Relaxed structures: R-3m YOF(0001) on Pnma YCuS2(001)

4 cells of YOF(0001) on 1 of YCuS2(001), with [1-210] along [010]; the film is strained by +3.8% and +2.1% in the plane and −2.5% along its normal. The learned potential PET-MAD placed the film on the substrate, for up to three pairs of terminations. DFT then relaxed up to 6 Å on each side of the interface, with the rest of the substrate held and the rest of the film rigid, and the same atoms of each slab alone.

The interface (12 Cu, 24 F, 24 O, 24 S and 36 Y atoms), relaxed in r2SCAN+rVV10:
120
Lattice="3.9301 0 0 0 13.3977 0 0 0 51.84" pbc="T T F"
Cu 2.939 6.168 6.648
S 2.943 3.986 6.945
S 0.977 7.311 7.037
Y 0.978 4.747 8.458
Y 2.943 8.264 8.72
Cu 0.983 0.521 9.786
S 0.977 9.412 10.081
S 0.981 2.71 10.229
S 2.945 6.092 10.178
S 2.948 12.848 10.161
Cu 0.977 7.266 10.972
Y 0.982 11.582 11.705
Y 2.946 1.8 11.793
Cu 2.948 6.092 12.517
S 2.948 10.664 13.237
S 0.983 0.514 13.29
S 0.983 7.213 13.316
S 2.948 3.965 13.369
Cu 2.948 12.78 14.094
Y 2.948 8.492 14.832
Y 0.983 4.905 14.888
Cu 0.983 0.618 15.626
S 2.948 6.185 16.405
S 0.983 9.433 16.351
S 2.948 12.884 16.43
S 0.983 2.734 16.483
Cu 0.983 7.317 17.209
Y 0.983 11.604 17.947
Y 2.948 1.793 18.003
Cu 2.948 6.081 18.741
S 0.983 0.514 19.519
S 0.983 7.213 19.545
S 2.948 10.664 19.466
S 2.948 3.965 19.598
Cu 2.946 12.788 20.311
Y 0.983 4.889 21.125
Y 2.948 8.499 21.06
Cu 0.986 0.543 21.854
S 0.983 9.411 22.61
S 2.954 12.767 22.638
S 0.989 2.69 22.738
S 2.948 6.154 22.692
Cu 0.983 7.211 23.05
Y 2.955 1.548 24.105
Y 0.991 11.464 24.381
S 0.991 0.576 25.759
S 2.957 10.641 25.895
Cu 2.955 12.866 26.225
F 1.008 2.903 28.189
F 2.972 6.161 28.179
F 1.005 9.488 28.305
F 2.97 12.988 28.264
Y 2.97 10.618 29.143
Y 1.006 0.689 29.217
Y 2.972 4.012 29.224
Y 1.006 7.319 29.215
O 2.972 1.778 29.734
O 2.971 8.394 29.734
O 1.005 11.813 29.674
O 1.007 5.094 29.751
O 1.007 0.655 31.407
O 2.972 4 31.43
O 1.006 7.342 31.426
O 2.971 10.678 31.367
Y 2.972 1.759 31.948
Y 2.971 8.452 31.936
Y 1.006 11.792 31.891
Y 1.007 5.109 31.954
F 1.007 2.874 32.939
F 2.971 6.229 32.943
F 1.006 9.589 32.926
F 2.972 12.918 32.915
F 2.972 1.778 34.304
F 1.007 5.128 34.304
F 2.972 8.477 34.304
F 1.007 11.826 34.304
Y 1.006 2.895 35.303
Y 2.971 6.244 35.303
Y 1.006 9.594 35.303
Y 2.971 12.943 35.303
O 1.006 0.655 35.82
O 2.971 4.005 35.82
O 1.006 7.354 35.82
O 2.971 10.703 35.82
O 1.007 2.897 37.538
O 2.972 6.247 37.538
O 1.007 9.596 37.538
O 2.972 12.945 37.538
Y 1.008 0.658 38.056
Y 2.973 4.007 38.056
Y 1.008 7.357 38.056
Y 2.973 10.706 38.056
F 2.972 1.775 39.055
F 1.007 5.124 39.055
F 2.972 8.473 39.055
F 1.007 11.823 39.055
F 1.007 0.662 40.421
F 2.972 4.011 40.421
F 1.007 7.36 40.421
F 2.972 10.71 40.421
Y 2.967 1.787 41.433
Y 1.002 5.137 41.433
Y 2.967 8.486 41.433
Y 1.002 11.835 41.433
O 1.006 2.895 41.959
O 2.971 6.244 41.959
O 1.006 9.594 41.959
O 2.971 12.943 41.959
O 2.973 1.796 43.638
O 1.008 5.145 43.638
O 2.973 8.494 43.638
O 1.008 11.844 43.638
Y 1.006 2.9 44.173
Y 2.972 6.249 44.173
Y 1.006 9.599 44.173
Y 2.972 12.948 44.173
F 1.01 0.69 45.171
F 2.975 4.039 45.171
F 1.01 7.388 45.171
F 2.975 10.738 45.171

The strained slab of R-3m YOF(0001) alone (24 F, 24 O and 24 Y atoms), relaxed in r2SCAN+rVV10:
72
Lattice="3.9301 0 0 0 13.3977 0 0 0 30.24" pbc="T T F"
F 1.009 2.841 6.641
F 2.974 6.191 6.641
F 1.009 9.54 6.641
F 2.974 12.889 6.641
Y 1.008 0.627 7.64
Y 2.973 3.976 7.64
Y 1.008 7.325 7.64
Y 2.973 10.675 7.64
O 2.974 1.734 8.167
O 1.008 5.083 8.167
O 2.974 8.432 8.167
O 1.008 11.782 8.167
O 1.008 0.634 9.847
O 2.973 3.984 9.847
O 1.008 7.333 9.847
O 2.973 10.682 9.847
Y 2.973 1.744 10.374
Y 1.008 5.093 10.374
Y 2.973 8.443 10.374
Y 1.008 11.792 10.374
F 1.008 2.868 11.375
F 2.973 6.217 11.375
F 1.008 9.567 11.375
F 2.973 12.916 11.375
F 2.973 1.769 12.751
F 1.008 5.118 12.751
F 2.973 8.467 12.751
F 1.008 11.817 12.751
Y 1.007 2.885 13.75
Y 2.972 6.235 13.75
Y 1.007 9.584 13.75
Y 2.972 12.934 13.75
O 1.007 0.646 14.268
O 2.972 3.995 14.268
O 1.007 7.345 14.268
O 2.972 10.694 14.268
O 1.008 2.888 15.985
O 2.973 6.237 15.985
O 1.008 9.586 15.985
O 2.973 12.936 15.985
Y 1.008 0.648 16.504
Y 2.974 3.998 16.504
Y 1.008 7.347 16.504
Y 2.974 10.697 16.504
F 2.973 1.765 17.502
F 1.008 5.115 17.502
F 2.973 8.464 17.502
F 1.008 11.813 17.502
F 1.008 0.652 18.869
F 2.973 4.002 18.869
F 1.008 7.351 18.869
F 2.973 10.7 18.869
Y 2.968 1.778 19.881
Y 1.003 5.127 19.881
Y 2.968 8.477 19.881
Y 1.003 11.826 19.881
O 1.007 2.885 20.407
O 2.972 6.235 20.407
O 1.007 9.584 20.407
O 2.972 12.933 20.407
O 2.974 1.786 22.086
O 1.009 5.136 22.086
O 2.974 8.485 22.086
O 1.009 11.834 22.086
Y 1.007 2.891 22.621
Y 2.973 6.24 22.621
Y 1.007 9.589 22.621
Y 2.973 12.939 22.621
F 1.01 0.68 23.619
F 2.975 4.03 23.619
F 1.01 7.379 23.619
F 2.975 10.728 23.619
